Relaxed crystal structures

BaPtO2 (Cmcm), relaxed in r2SCAN:
{"group": "Cmcm", "cell": {"a": 4.608, "b": 10.948, "c": 6.148}, "sites": [["Ba", "4c", 0, 0.1883, 0.25], ["Pt", "4c", 0, 0.4928, 0.25], ["O", "8f", 0, 0.3771, 0.5114]]}

RaPtO2 (Cmcm), relaxed in r2SCAN:
{"group": "Cmcm", "cell": {"a": 4.831, "b": 11.087, "c": 6.174}, "sites": [["Ra", "4c", 0, 0.1841, 0.25], ["Pt", "4c", 0, 0.4931, 0.25], ["O", "8f", 0, 0.379, 0.5109]]}

RaPdO2 (Cmcm), relaxed in r2SCAN:
{"group": "Cmcm", "cell": {"a": 4.787, "b": 11.248, "c": 6.022}, "sites": [["Ra", "4c", 0, 0.1843, 0.25], ["Pd", "4c", 0, 0.4941, 0.25], ["O", "8f", 0, 0.3775, 0.5094]]}
